Relaxed structures from a DFT study of these cases:
- a Ga vacancy with added H near the interface of amorphous SiO2 on amorphous InGaZnO4 (model 2)
- a Ga vacancy near the interface of amorphous SiO2 on amorphous InGaZnO4 (model 2)

They can include metastable forms and reference structures, such as a clean host or a free molecule. Learned potentials proposed many of the starting structures, and made any amorphous part.

A periodic cell (Ga19In20O150Si35Zn20, charge +3), relaxed in r2SCAN:
244
Lattice="11 0 0 0 11 0 0 0 26.7144" pbc="T T T"
In 0.029 9.062 0.037
In 8.411 5.793 0.057
Zn 9.049 1.207 0.215
O 7.019 1.503 0.185
O 3.556 9.048 0.166
Zn 10.762 3.554 0.571
O 7.248 4.005 0.594
O 6.749 6.929 0.76
Zn 5.895 0.187 0.893
O 6.813 9.507 0.905
O 9.779 10.597 1.025
Ga 2.582 10.529 1.076
Zn 2.677 7.563 1.209
O 9.774 7.881 1.312
Zn 2.386 2.557 1.659
O 3.961 6.239 1.688
O 4.258 0.072 1.786
O 9.591 2.459 1.822
O 1.48 9.192 1.799
O 1.063 4.086 1.986
O 9.118 5.373 2.087
O 1.663 0.856 2.176
Zn 10.722 6.591 2.335
In 8.482 9.235 2.267
Zn 10.587 0.741 2.443
In 7.902 3.458 2.594
In 5.734 6.657 2.574
O 1.506 6.851 2.92
O 3.474 3.285 3.024
In 2.827 5.233 3.159
O 6.602 2.038 3.405
Ga 4.577 10.286 3.446
O 7.468 7.662 3.46
O 8.938 10.864 3.506
Ga 1.652 8.603 3.608
In 0.04 3.587 3.713
O 6.771 5.093 3.653
Ga 8.51 6.017 3.816
O 3.552 8.782 3.763
O 6.358 10.19 3.846
Zn 4.808 2.394 4.036
O 0.155 1.611 4.216
Zn 1.948 0.856 4.277
Ga 7.356 0.688 4.426
O 9.166 4.088 4.399
O 4.438 6.256 4.41
O 10.072 6.787 4.415
O 3.884 0.615 4.533
O 0.874 10.004 4.569
Zn 10.048 0.058 5.131
O 1.512 4.647 5.062
Zn 6.884 8.655 5.142
Ga 5.733 5.174 5.331
Ga 3.715 7.686 5.463
O 1.793 7.763 5.549
O 8.637 1.368 5.643
O 4.574 3.649 5.633
O 8.353 9.583 6.041
Ga 2.75 3.641 6.104
In 0.234 6.288 6.082
O 5.029 8.958 6.087
O 2.301 1.836 6.211
O 6.634 6.783 6.164
O 6.187 0.973 6.298
In 9.038 3.296 6.41
O 7.048 4.275 6.405
Ga 1.054 9.443 6.376
In 4.376 10.984 6.535
O 10.938 10.946 6.901
O 3.971 6.554 7.022
O 9.542 5.334 7.086
Zn 6.113 2.75 7.175
O 2.618 9.981 7.152
Zn 7.898 0.468 7.289
Ga 0.853 1.469 7.318
Ga 7.764 5.855 7.304
O 10.885 8.324 7.45
O 10.859 2.983 7.469
Ga 9.089 8.867 7.518
Zn 5.472 7.702 7.574
O 2.707 4.076 7.903
O 8.043 2.326 8.148
O 1.002 6.081 8.195
Ga 2.888 5.94 8.345
O 8.263 7.462 8.393
O 4.364 0.551 8.649
O 8.422 10.179 8.723
Zn 3.358 2.494 8.839
Zn 0.194 4.389 8.754
O 5.346 3.14 8.917
O 1.706 1.233 9.016
O 7.187 5.32 9.054
Ga 0.641 7.77 9.191
In 2.764 10.237 9.178
O 2.555 7.833 9.29
O 5.402 8.292 9.356
Ga 8.686 2.742 9.803
Ga 5.651 4.73 9.806
O 3.983 5.702 9.929
Ga 8.719 6.212 9.85
O 0.633 9.679 9.932
Zn 9.874 10.655 9.972
O 10.074 1.566 10.181
O 9.503 4.457 10.17
In 7.168 9.036 10.156
In 5.462 1.432 10.315
O 10.315 7.189 10.348
Ga 0.847 1.993 10.469
O 1.121 3.812 10.548
Ga 4.026 7.786 10.535
O 3.658 2.38 10.838
O 7.408 2.22 11.065
O 6.167 10.657 11.116
O 7.789 7.141 11.192
O 3.323 9.592 11.175
O 8.793 9.78 11.437
In 3.237 4.285 11.524
O 5.642 4.658 11.674
O 2.041 6.359 11.721
Zn 10.741 4.512 11.801
In 1.409 10.069 11.855
O 1.111 1.105 12.064
O 4.952 7.716 12.159
In 9.573 7.984 12.276
In 7.594 0.382 12.437
Zn 6.876 3.425 12.628
O 0.035 6.214 12.802
In 6.598 6.369 12.765
O 1.365 6.668 12.823
O 2.211 3.922 13.226
O 0.178 9.03 13.217
O 8.111 4.766 13.331
In 4.303 9.28 13.344
O 6.197 1.844 13.41
O 10.329 3.534 13.531
O 9.139 0.708 13.687
In 0.955 2.224 13.76
O 8.204 7.539 13.807
O 2.406 10.077 13.804
O 5.714 10.508 14.112
O 5.487 5.975 14.402
Si 9.126 4.173 14.486
Si 1.026 9.581 14.534
Si 5.628 1.026 14.7
Zn 2.302 4.753 14.888
O 0.201 10.899 15.024
O 4.103 1.444 15.096
Si 9.538 10.993 15.065
O 8.816 9.569 15.239
O 8.261 3.085 15.303
O 3.907 7.958 15.264
Si 8.067 8.145 15.319
O 1.772 2.745 15.52
O 9.78 5.138 15.632
Si 5.291 7.039 15.567
O 6.469 8.156 15.627
O 1.309 8.531 15.68
O 6.584 1.237 15.992
Si 3.252 2.393 16.096
O 2.169 6.086 16.071
O 3.994 3.86 16.178
Si 2.54 7.607 16.224
O 9.208 0.884 16.352
Si 7.99 1.939 16.422
O 8.763 7.318 16.494
O 5.072 6.231 16.939
Si 9.364 5.921 17.03
Si 4.658 4.737 17.407
O 3.026 1.754 17.528
O 2.918 8.079 17.699
O 8.248 5.101 17.849
O 8.02 2.486 17.927
O 5.936 3.929 17.911
O 10.539 6.264 18.079
O 0.703 0.753 18.423
Si 7.433 3.876 18.509
O 3.619 4.843 18.616
Si 1.978 1.74 18.757
O 1.392 3.182 19.186
Si 2.708 8.044 19.304
O 9.887 9.779 19.308
Si 10.846 0.067 19.626
Si 10.912 6.608 19.636
O 1.193 7.587 19.61
O 3.123 9.495 19.846
O 2.899 1.148 19.944
O 7.456 3.891 20.12
Si 3.809 5.419 20.128
O 3.676 7.014 20.058
O 9.885 1.147 20.378
O 0.188 5.194 20.399
O 9.767 7.445 20.45
Si 1.266 3.993 20.592
Si 9.303 8.988 20.645
O 5.274 5.162 20.686
O 0.973 10.616 20.718
Si 2.575 10.75 20.685
O 2.676 4.683 21.006
O 7.704 9.03 20.999
Si 6.54 4.448 21.345
O 0.931 2.893 21.741
Si 9.37 0.602 21.824
O 7.749 0.539 21.924
O 9.812 9.99 21.882
O 7.345 5.524 22.222
Si 7.204 10.015 22.22
O 3.178 10.855 22.154
O 5.974 3.241 22.267
O 5.603 9.92 22.299
O 10.02 1.538 22.969
Si 4.451 10.714 23.102
Si 0.448 2.292 23.152
O 9.613 4.999 23.388
O 8.86 7.429 23.381
Si 8.269 5.912 23.48
O 5.077 1.119 23.588
Si 5.418 2.685 23.654
O 7.776 9.716 23.729
O 1.377 1.25 24.017
O 4.026 3.396 24.183
O 0.482 3.504 24.218
O 0.936 6.042 24.27
Si 8.861 8.704 24.38
O 3.924 9.954 24.424
Si 10.783 4.918 24.471
O 6.549 2.963 24.802
O 3.222 7.377 24.807
O 10.283 9.266 24.85
O 7.553 5.683 24.896
Si 2.061 6.395 25.374
Si 4.026 8.67 25.373
O 5.601 8.311 25.466
Si 1.223 1.296 25.632
Si 3.496 3.554 25.696
O 8.193 8.189 25.808
O 2.76 4.98 25.901
O 10.236 4.939 26.031
O 10.814 1.857 26.22
O 2.409 2.383 26.246
O 1.548 10.838 26.265
Si 6.391 2.968 26.406
Si 6.763 8.265 26.548
O 1.306 7.171 26.589
O 4.775 3.207 26.691

A periodic cell (Ga19In20O150Si35Zn20, charge +3), relaxed in r2SCAN:
244
Lattice="11 0 0 0 11 0 0 0 26.7144" pbc="T T T"
In 8.305 5.763 0.049
O 3.461 9.134 0.072
In 10.995 9.071 0.117
Zn 8.993 1.218 0.237
O 6.969 1.464 0.183
Zn 10.688 3.574 0.636
O 7.203 3.958 0.563
O 6.618 6.909 0.735
Zn 5.852 0.162 0.907
O 6.773 9.486 0.94
Ga 2.535 10.566 1.106
O 9.716 10.624 1.101
Zn 2.651 7.63 1.214
O 9.739 7.937 1.407
Zn 2.309 2.604 1.718
O 3.892 6.3 1.72
O 4.218 0.065 1.794
O 9.512 2.454 1.826
O 1.47 9.214 1.844
O 0.973 4.11 2.061
O 9.026 5.4 2.091
O 1.614 0.89 2.225
In 8.414 9.263 2.343
Zn 10.655 6.59 2.383
Zn 10.513 0.785 2.5
In 7.846 3.47 2.602
In 5.676 6.678 2.6
O 3.471 3.366 2.989
O 1.431 6.888 2.976
In 2.773 5.293 3.21
O 6.557 2.05 3.406
O 7.408 7.672 3.493
Ga 4.549 10.305 3.459
O 8.936 10.889 3.595
O 6.701 5.096 3.666
Ga 1.604 8.632 3.671
In 0.013 3.651 3.844
O 3.51 8.823 3.804
O 6.34 10.212 3.841
Ga 8.433 6.011 3.855
Zn 4.766 2.457 4.041
O 0.093 1.645 4.237
Zn 1.891 0.901 4.329
O 9.085 4.078 4.427
O 4.388 6.296 4.433
O 10.008 6.752 4.45
O 3.84 0.665 4.497
Ga 7.274 0.736 4.502
O 0.823 10.052 4.63
O 1.489 4.686 5.113
Zn 10.024 0.083 5.222
Zn 6.823 8.672 5.182
Ga 5.667 5.18 5.355
Ga 3.691 7.745 5.501
O 4.502 3.683 5.644
O 1.756 7.831 5.593
O 8.605 1.325 5.729
In 0.169 6.35 6.14
O 5.007 9.017 6.131
O 8.252 9.617 6.128
O 6.156 1.083 6.2
O 2.277 1.863 6.193
Ga 2.712 3.671 6.188
O 6.585 6.761 6.157
O 6.962 4.235 6.436
In 4.327 0.11 6.499
In 8.966 3.275 6.463
Ga 1.031 9.497 6.465
O 10.948 0.02 6.944
O 3.946 6.643 7.044
O 9.463 5.316 7.15
O 2.61 10.068 7.211
Ga 7.656 5.8 7.345
Zn 7.725 0.419 7.388
Ga 0.916 1.51 7.432
Zn 6.01 2.773 7.351
O 10.836 2.999 7.411
O 10.776 8.369 7.439
Zn 5.502 7.708 7.617
Ga 8.952 8.848 7.61
O 2.689 4.194 7.951
O 0.97 6.133 8.148
O 7.888 2.307 8.183
Ga 2.864 6.051 8.38
O 8.095 7.418 8.389
O 4.816 0.307 8.552
Zn 0.062 4.437 8.715
O 8.245 10.108 8.842
O 1.781 1.445 9.08
O 5.156 3.096 9.084
O 7.041 5.277 9.084
In 3.464 9.786 9.072
Ga 0.579 7.826 9.179
Zn 3.015 3.064 9.439
O 2.507 7.832 9.361
O 5.181 8.396 9.393
Ga 8.641 6.137 9.817
Ga 8.546 2.691 9.86
O 4.077 5.782 9.879
Ga 5.577 4.655 10.024
O 0.436 9.561 10.038
O 9.911 1.468 10.12
Zn 9.754 10.548 10.06
O 9.338 4.388 10.194
O 10.292 7.031 10.216
In 5.16 1.292 10.411
O 0.906 3.773 10.426
In 7.001 8.936 10.402
Ga 0.649 1.961 10.453
Ga 4.051 7.425 10.781
O 3.526 10.577 11.006
O 7.302 2.14 11.142
O 3.638 2.571 11.155
O 7.898 7.101 11.207
O 6.093 10.642 11.367
O 8.726 9.721 11.59
Zn 10.769 4.741 11.681
In 1.626 10.063 11.66
O 5.867 4.768 11.836
O 2.577 5.495 11.863
O 0.933 1.036 12.014
O 5.474 7.928 12.002
O 2.863 8.167 12.08
In 9.711 7.907 12.205
O 2.768 4.331 12.421
In 7.651 0.411 12.509
Zn 6.926 3.386 12.683
O 10.925 6.271 12.775
In 6.793 6.39 12.845
In 4.518 9.693 12.779
Zn 1.584 7.082 13.048
O 0.475 8.993 13.249
O 6.296 1.855 13.642
O 10.43 3.535 13.612
O 8.11 4.718 13.554
O 2.619 10.395 13.733
O 9.239 0.725 13.762
In 0.708 1.963 13.785
O 8.35 7.505 13.855
O 5.86 10.432 14.19
In 3.618 4.887 14.292
O 5.337 6.123 14.42
Si 1.315 9.779 14.437
O 2.413 2.918 14.591
Si 9.234 4.129 14.587
O 0.363 0.043 14.943
Si 5.824 0.902 14.874
O 2.334 6.418 14.92
Si 9.673 10.965 15.102
O 9.061 9.505 15.281
O 8.426 3 15.428
Si 8.296 8.083 15.365
O 4.346 1.278 15.451
Si 5.411 7.138 15.732
O 4.135 8.135 15.67
O 6.71 8.057 15.74
O 1.558 8.81 15.685
O 9.896 5.053 15.762
Si 3.303 2.405 15.856
Si 2.618 7.634 16.011
O 6.832 1.057 16.138
O 4.152 3.852 16.122
O 9.422 0.811 16.433
Si 8.19 1.851 16.532
O 8.993 7.286 16.564
O 5.265 6.109 16.976
O 2.357 2.038 17.062
Si 9.454 5.846 17.122
Si 4.838 4.628 17.45
O 2.533 7.335 17.576
O 6.061 3.738 17.917
O 8.261 5.08 17.905
O 8.228 2.428 18.033
O 10.604 6.103 18.219
O 0.472 0.739 18.305
Si 1.75 1.729 18.529
Si 7.551 3.79 18.572
O 3.708 4.663 18.569
Si 2.596 7.802 19.146
O 1.289 3.111 19.216
O 9.814 9.689 19.319
O 2.893 0.973 19.395
O 3.041 9.336 19.362
Si 10.772 10.991 19.568
Si 10.893 6.492 19.778
O 1.159 7.489 19.782
O 3.666 6.894 19.921
Si 3.838 5.308 20.073
O 7.499 3.822 20.179
Si 2.617 10.622 20.27
O 9.894 1.077 20.4
O 9.732 7.355 20.524
O 1.027 10.53 20.498
Si 1.266 3.892 20.64
O 0.177 5.094 20.565
O 5.315 5.121 20.617
Si 9.304 8.912 20.693
O 2.71 4.572 20.947
O 7.72 8.96 21.068
Si 6.541 4.408 21.363
O 3.313 10.749 21.705
Si 9.396 0.535 21.85
O 1.015 2.773 21.78
O 7.775 0.475 21.945
O 9.874 9.933 21.888
O 7.323 5.504 22.228
O 5.896 3.236 22.271
O 5.629 9.846 22.31
Si 7.219 9.963 22.269
Si 4.37 10.646 22.911
O 10.034 1.489 22.983
Si 0.456 2.244 23.191
O 4.889 1.087 23.428
O 9.573 4.959 23.414
O 8.841 7.388 23.433
Si 8.231 5.875 23.508
Si 5.305 2.626 23.627
O 7.796 9.696 23.774
O 1.37 1.217 24.077
O 3.94 3.356 24.199
O 0.463 3.488 24.216
O 3.74 9.863 24.182
O 0.893 6.022 24.313
Si 8.838 8.654 24.442
Si 10.743 4.891 24.5
O 6.445 2.831 24.778
O 3.201 7.339 24.834
O 7.472 5.626 24.891
O 10.248 9.223 24.931
Si 3.944 8.712 25.295
Si 2.021 6.386 25.414
O 5.546 8.456 25.45
Si 1.159 1.308 25.687
Si 3.439 3.537 25.723
O 8.128 8.131 25.846
O 2.717 4.966 25.936
O 10.174 4.921 26.051
O 10.742 1.885 26.231
O 2.346 2.385 26.298
O 1.447 10.855 26.336
Si 6.334 2.917 26.389
O 1.272 7.175 26.623
Si 6.681 8.268 26.558
O 4.729 3.184 26.694

A periodic cell (Ga19In20O150Si35Zn20, net moment 1 μB), relaxed in r2SCAN:
244
Lattice="11 0 0 0 11 0 0 0 26.7144" pbc="T T T"
In 8.384 5.792 0.104
In 10.975 9.039 0.074
O 3.498 9.066 0.13
Zn 9.013 1.169 0.246
O 6.973 1.458 0.163
Zn 10.713 3.525 0.641
O 7.23 3.962 0.554
O 6.683 6.918 0.736
O 6.782 9.494 0.915
Zn 5.88 0.184 0.988
O 9.729 10.554 1.008
Ga 2.527 10.525 1.103
Zn 2.649 7.571 1.238
O 9.709 7.818 1.3
O 3.934 6.247 1.696
O 4.212 0.047 1.793
O 9.517 2.414 1.8
Zn 2.346 2.554 1.754
O 1.431 9.176 1.814
O 1.001 4.066 2.053
O 9.053 5.337 2.107
O 1.607 0.852 2.158
In 8.47 9.246 2.281
Zn 10.675 6.571 2.374
Zn 10.54 0.739 2.462
In 7.876 3.446 2.606
In 5.7 6.664 2.59
O 1.463 6.836 2.947
O 3.533 3.342 2.98
In 2.81 5.249 3.201
O 6.575 2.022 3.388
O 7.443 7.656 3.451
Ga 4.542 10.271 3.467
Ga 1.608 8.589 3.642
O 8.906 10.845 3.558
O 6.723 5.079 3.655
O 3.514 8.762 3.711
In 0.036 3.611 3.839
O 6.339 10.213 3.779
Ga 8.461 5.993 3.853
Zn 4.794 2.413 4.061
Zn 1.891 0.812 4.25
O 0.146 1.632 4.263
O 9.115 4.074 4.422
O 4.408 6.264 4.417
O 10.039 6.758 4.42
O 3.828 0.638 4.481
Ga 7.334 0.696 4.459
O 0.886 10.01 4.616
O 1.522 4.635 5.111
Zn 6.853 8.7 5.112
Zn 10.046 0.114 5.172
Ga 5.692 5.163 5.344
Ga 3.692 7.724 5.458
O 1.768 7.779 5.552
O 8.602 1.376 5.692
O 4.523 3.66 5.659
O 4.987 9.031 5.982
In 0.183 6.336 6.133
O 6.635 6.77 6.097
O 8.265 9.599 6.103
O 6.124 1.018 6.247
Ga 2.727 3.611 6.185
O 2.375 1.784 6.314
O 6.983 4.249 6.425
In 4.252 0.109 6.508
In 9 3.285 6.473
Ga 1.052 9.461 6.458
O 10.951 10.952 6.937
O 3.983 6.646 7.017
O 9.486 5.332 7.079
Zn 7.798 0.428 7.309
Zn 6.068 2.749 7.302
Ga 7.706 5.84 7.31
O 2.644 9.903 7.262
Ga 0.884 1.442 7.412
O 10.905 3.003 7.372
O 10.814 8.318 7.441
Zn 5.563 7.754 7.478
Ga 9.001 8.859 7.579
O 2.686 4.11 7.98
O 1.081 6.142 8.12
O 7.94 2.314 8.186
Ga 2.972 6.013 8.38
O 8.176 7.427 8.39
O 4.461 0.554 8.593
Zn 0.574 4.306 8.652
O 8.3 10.145 8.786
O 7.09 5.298 9.023
O 1.662 1.397 9.096
Zn 3.272 2.525 9.062
O 5.256 3.102 9.088
O 5.378 8.666 9.081
In 3.529 9.675 9.138
Ga 0.597 7.762 9.214
O 2.532 7.741 9.558
O 4.158 5.79 9.816
Ga 8.667 6.088 9.833
Ga 8.578 2.701 9.863
Ga 5.63 4.699 9.962
Zn 9.772 10.572 10.019
O 9.932 1.48 10.101
O 0.398 9.496 10.06
O 10.316 6.943 10.24
In 5.453 1.252 10.315
In 7.033 8.895 10.273
Ga 0.64 2.041 10.484
O 0.843 3.847 10.526
O 9.132 4.365 10.469
O 3.749 2.279 11.038
O 7.33 2.041 11.116
Ga 3.7 7.081 11.107
O 3.421 10.446 11.058
O 7.856 7.111 11.175
O 6.072 10.53 11.335
O 8.717 9.715 11.528
In 1.497 10.095 11.709
O 5.873 4.728 11.791
Zn 10.641 4.751 11.769
O 5.278 7.834 11.899
O 0.896 1.089 12.029
In 9.648 7.925 12.21
O 2.809 5.893 12.308
O 2.692 8.22 12.321
In 7.594 0.31 12.52
Zn 6.97 3.377 12.634
In 6.723 6.398 12.792
In 4.438 9.643 12.758
O 10.721 6.29 12.887
Zn 1.397 7.026 13.241
O 0.332 9.055 13.31
O 6.286 1.847 13.548
O 2.766 3.292 13.488
O 10.35 3.494 13.578
O 8.047 4.738 13.588
O 2.499 10.464 13.75
O 9.062 0.682 13.828
In 0.908 2.13 13.757
O 8.185 7.61 13.83
In 3.544 5.094 14.106
O 5.712 10.476 14.164
O 5.327 6.232 14.418
Si 1.202 9.852 14.472
Si 9.2 4.112 14.569
Si 5.7 0.981 14.784
O 0.258 0.096 14.985
O 2.233 6.467 15.086
Si 9.605 10.978 15.144
O 4.228 1.476 15.258
O 8.373 3.013 15.444
Si 8.211 8.119 15.363
O 9.058 9.486 15.362
O 1.78 2.716 15.481
O 4.07 8.235 15.624
Si 5.353 7.248 15.715
O 1.492 8.902 15.735
O 9.89 5.02 15.752
O 6.643 8.183 15.801
Si 3.261 2.484 16.034
Si 2.567 7.739 16.047
O 6.677 1.118 16.086
O 4.026 4.001 16.09
O 9.276 0.788 16.494
Si 8.062 1.851 16.509
O 8.879 7.223 16.512
O 5.187 6.239 16.973
Si 9.437 5.831 17.084
Si 4.736 4.751 17.4
O 3.047 1.999 17.541
O 2.576 7.506 17.63
O 5.981 3.881 17.872
O 8.298 5.054 17.934
O 8.044 2.411 18.023
O 10.599 6.182 18.158
O 0.713 0.796 18.359
Si 7.46 3.818 18.54
O 3.676 4.815 18.596
Si 1.982 1.789 18.722
O 1.368 3.188 19.24
Si 2.607 7.91 19.196
O 9.87 9.778 19.247
Si 10.852 0.061 19.538
O 3.034 9.443 19.46
Si 10.883 6.557 19.718
O 2.913 1.086 19.848
O 1.157 7.542 19.786
O 3.675 7.015 19.993
Si 3.827 5.421 20.103
O 7.414 3.844 20.152
O 9.932 1.145 20.338
O 9.71 7.433 20.436
O 0.15 5.158 20.515
Si 2.586 10.633 20.476
Si 1.269 3.986 20.648
Si 9.304 8.995 20.601
O 0.988 10.534 20.58
O 5.287 5.202 20.682
O 2.686 4.706 20.985
O 7.713 9.053 20.966
Si 6.509 4.427 21.371
Si 9.405 0.599 21.782
O 1.008 2.864 21.784
O 9.847 9.991 21.822
O 7.782 0.545 21.878
O 3.22 10.585 21.933
Si 7.246 10.023 22.215
O 5.866 3.235 22.254
O 7.329 5.467 22.265
O 5.653 9.891 22.302
O 10.044 1.53 22.93
Si 4.405 10.628 23.008
Si 0.468 2.274 23.182
O 4.904 1.1 23.436
O 9.604 4.992 23.416
O 8.794 7.41 23.371
Si 8.245 5.883 23.531
Si 5.313 2.641 23.633
O 7.848 9.749 23.703
O 1.377 1.225 24.039
O 3.95 3.368 24.192
O 0.469 3.492 24.227
O 0.924 6.016 24.291
O 3.85 9.893 24.324
Si 8.86 8.673 24.387
Si 10.764 4.9 24.513
O 6.465 2.854 24.766
O 3.211 7.343 24.812
O 10.301 9.168 24.844
O 7.542 5.648 24.937
Si 2.042 6.38 25.404
O 5.569 8.36 25.45
Si 3.981 8.669 25.361
Si 1.192 1.28 25.666
Si 3.453 3.528 25.724
O 8.142 8.203 25.794
O 2.739 4.962 25.922
O 10.22 4.911 26.062
O 10.774 1.85 26.205
O 2.372 2.368 26.263
O 1.512 10.817 26.269
Si 6.362 2.923 26.388
O 1.288 7.157 26.603
Si 6.72 8.269 26.551
O 4.753 3.185 26.677

A periodic cell (Ga19In20O150Si35Zn20, net moment 1 μB), relaxed in r2SCAN:
244
Lattice="11 0 0 0 11 0 0 0 26.7144" pbc="T T T"
O 3.428 9.16 0.005
In 8.375 5.902 0.118
In 10.941 9.092 0.064
Zn 8.996 1.221 0.233
O 6.952 1.551 0.196
Zn 10.707 3.578 0.602
O 7.168 4.064 0.593
O 6.613 6.999 0.718
O 6.753 9.569 0.888
Zn 5.852 0.254 0.966
O 9.692 10.605 1.026
Ga 2.495 10.57 1.072
Zn 2.662 7.629 1.186
O 9.66 7.874 1.284
Zn 2.368 2.565 1.746
O 3.93 6.299 1.686
O 4.189 0.059 1.766
O 9.525 2.465 1.774
O 1.435 9.204 1.793
O 1.035 4.09 1.989
O 9.051 5.397 2.082
O 1.591 0.883 2.159
In 8.41 9.308 2.288
Zn 10.664 6.65 2.358
Zn 10.52 0.773 2.464
In 7.87 3.473 2.573
In 5.694 6.679 2.604
O 1.46 6.862 2.91
O 3.531 3.355 3.001
In 2.812 5.278 3.167
O 6.599 2.046 3.403
Ga 4.543 10.26 3.428
O 7.433 7.671 3.462
Ga 1.636 8.605 3.622
O 8.89 10.873 3.606
O 6.75 5.094 3.68
O 3.543 8.736 3.681
O 6.346 10.206 3.734
In 0.084 3.627 3.761
Ga 8.481 6.029 3.835
Zn 4.795 2.386 4.048
O 0.101 1.657 4.249
Zn 1.875 0.836 4.267
O 9.152 4.088 4.319
O 4.421 6.225 4.438
O 10.059 6.783 4.403
O 3.828 0.613 4.459
Ga 7.304 0.702 4.494
O 0.916 10.018 4.608
O 1.545 4.648 5.06
Zn 6.833 8.693 5.117
Zn 10.049 0.131 5.193
Ga 5.74 5.121 5.36
Ga 3.698 7.679 5.471
O 1.786 7.777 5.52
O 4.592 3.617 5.675
O 8.585 1.358 5.8
O 5.008 8.971 5.964
Ga 2.748 3.615 6.139
In 0.238 6.338 6.108
O 8.246 9.545 6.141
O 6.113 0.949 6.151
O 2.321 1.798 6.211
O 6.63 6.673 6.165
In 9.056 3.31 6.284
In 4.259 0.045 6.476
O 7.064 4.141 6.503
Ga 1.082 9.461 6.453
O 10.989 10.949 6.921
O 9.513 5.323 6.962
O 3.926 6.657 7.076
Zn 7.735 0.285 7.317
Zn 5.989 2.693 7.281
O 10.838 3 7.333
O 2.68 9.857 7.269
Ga 0.874 1.483 7.38
Ga 7.729 5.771 7.379
O 10.874 8.301 7.445
Zn 5.537 7.678 7.511
Ga 9.06 8.794 7.579
O 2.765 4.078 7.903
O 1.072 6.088 8.136
Ga 2.952 5.892 8.421
O 8.33 7.326 8.412
O 4.455 0.611 8.536
O 7.392 1.828 8.545
Zn 0.068 4.423 8.69
O 8.355 10.02 8.809
O 1.706 1.435 9.037
Zn 3.297 2.514 9.003
O 5.461 8.753 9.012
O 5.168 3.172 9.121
O 6.979 5.405 9.096
Ga 0.621 7.711 9.246
In 3.569 9.674 9.153
O 9.978 1.436 9.739
O 9.292 4.263 9.74
O 2.513 7.75 9.668
Ga 8.564 2.581 9.778
O 4.069 5.769 9.928
Ga 8.7 6.042 9.858
Zn 9.794 10.551 10.046
In 5.776 1.307 10.059
Ga 5.569 4.726 10.058
O 0.313 9.36 10.168
O 10.462 6.7 10.305
In 7.092 8.866 10.258
Ga 0.596 2.062 10.363
O 0.931 3.852 10.463
O 3.375 10.523 10.997
O 3.944 2.261 11.172
O 7.96 7.089 11.216
O 6.136 10.579 11.237
O 7.547 2.077 11.272
Ga 3.541 7.049 11.261
Zn 0.435 5.234 11.608
O 8.73 9.707 11.56
In 1.501 10.072 11.741
O 0.652 1.012 11.839
O 5.275 7.785 11.82
O 6.024 4.699 11.868
In 9.69 7.954 12.313
O 3.48 1.926 12.354
O 2.679 5.761 12.374
O 2.761 8.414 12.498
In 4.527 9.691 12.544
In 7.61 0.292 12.566
Zn 7.135 3.356 12.796
In 6.699 6.444 12.795
O 10.886 6.395 12.955
O 0.293 9.166 13.388
In 1.267 1.97 13.545
Zn 1.496 7.242 13.463
O 6.346 1.799 13.612
O 8.31 4.437 13.843
O 2.07 0.015 13.894
O 10.572 3.028 13.888
O 8.23 7.459 13.887
In 3.505 5.206 14.145
O 5.539 10.45 14.136
O 8.554 10.934 14.265
O 5.324 6.307 14.45
O 2.53 3.36 14.555
Si 0.997 10.035 14.604
Si 5.655 0.928 14.79
Si 9.428 3.719 14.794
O 2.292 6.568 15.216
O 4.199 1.486 15.272
O 10.934 10.983 15.348
Si 8.256 7.772 15.485
Si 9.382 10.523 15.538
O 8.61 2.634 15.728
O 4.146 8.345 15.715
O 1.622 9.046 15.705
Si 3.364 2.72 15.809
Si 5.392 7.325 15.758
O 6.721 8.201 15.818
O 9.346 8.915 15.783
O 10.159 4.686 15.936
O 4.3 4.047 16.144
Si 2.641 7.88 16.114
O 6.5 1.065 16.168
O 8.53 6.561 16.504
Si 7.939 1.556 16.716
O 8.868 0.247 16.879
O 2.378 2.295 16.988
O 5.223 6.35 17.037
Si 9.564 5.523 17.186
Si 4.919 4.833 17.458
O 2.576 7.642 17.69
O 6.237 4.109 17.941
O 10.626 6.325 18.132
O 0.483 0.916 18.233
O 7.811 2.129 18.225
O 8.783 4.589 18.245
Si 1.773 1.905 18.431
O 3.79 4.782 18.596
Si 7.581 3.639 18.71
O 1.293 3.251 19.176
O 2.913 1.127 19.3
Si 2.626 7.972 19.265
O 9.896 9.813 19.268
Si 10.785 0.166 19.497
O 3.089 9.487 19.558
Si 10.895 6.633 19.714
O 1.168 7.62 19.846
O 3.682 7.011 19.999
Si 3.851 5.418 20.098
O 9.856 1.212 20.329
O 7.412 3.722 20.309
Si 2.632 10.856 20.29
O 0.155 5.221 20.492
O 9.716 7.484 20.454
O 1.035 10.787 20.479
Si 1.246 4.021 20.6
Si 9.32 9.047 20.616
O 5.297 5.199 20.713
O 2.684 4.694 20.934
O 7.724 9.11 20.963
Si 6.476 4.396 21.441
O 3.324 0.07 21.725
O 0.99 2.894 21.737
Si 9.383 0.657 21.784
O 9.872 10.061 21.822
O 7.765 0.596 21.895
O 5.611 9.979 22.212
Si 7.21 10.076 22.19
O 5.781 3.219 22.299
O 7.271 5.458 22.329
O 10.028 1.596 22.922
Si 4.37 10.738 22.91
Si 0.461 2.327 23.151
O 9.578 5.024 23.412
O 8.759 7.439 23.372
O 4.937 1.085 23.605
Si 8.218 5.91 23.553
Si 5.277 2.656 23.702
O 7.789 9.773 23.68
O 1.361 1.274 24.018
O 3.705 9.835 24.073
O 3.897 3.376 24.217
O 0.478 3.551 24.192
O 0.898 6.071 24.27
Si 8.807 8.712 24.375
Si 10.748 4.946 24.496
O 6.432 2.954 24.809
O 3.212 7.342 24.787
O 10.242 9.222 24.842
O 7.535 5.691 24.97
Si 3.923 8.735 25.244
Si 2.017 6.421 25.385
O 5.527 8.505 25.397
Si 1.143 1.327 25.641
Si 3.402 3.564 25.742
O 8.085 8.249 25.781
O 2.686 4.997 25.927
O 10.206 4.966 26.045
O 10.721 1.906 26.153
O 2.327 2.396 26.269
O 1.436 10.868 26.261
Si 6.321 3.011 26.427
Si 6.655 8.346 26.524
O 1.272 7.217 26.578
O 4.7 3.235 26.707
